Relaxed crystal structures

Dy2FeGa6 (Fm-3m), relaxed in r2SCAN:
{"group": "Fm-3m", "cell": {"a": 8.638}, "sites": [["Dy", "8c", 0.25, 0.25, 0.25], ["Fe", "4a", 0, 0, 0], ["Ga", "24e", 0.2807, 0, 0]]}

Na2Sr6Ni (Fm-3m), relaxed in r2SCAN:
{"group": "Fm-3m", "cell": {"a": 11.911}, "sites": [["Na", "8c", 0.25, 0.25, 0.25], ["Sr", "24e", 0.2446, 0, 0], ["Ni", "4a", 0, 0, 0]]}

Pu6In2C (Fm-3m), relaxed in r2SCAN:
{"group": "Fm-3m", "cell": {"a": 9.672}, "sites": [["Pu", "24e", 0.25, 0, 0], ["In", "8c", 0.25, 0.25, 0.25], ["C", "4a", 0, 0, 0]]}

La8Co (Fm-3m), relaxed in r2SCAN:
{"group": "Fm-3m", "cell": {"a": 10.92}, "sites": [["La", "24e", 0.2544, 0, 0], ["La", "8c", 0.25, 0.25, 0.25], ["Co", "4a", 0, 0, 0]]}
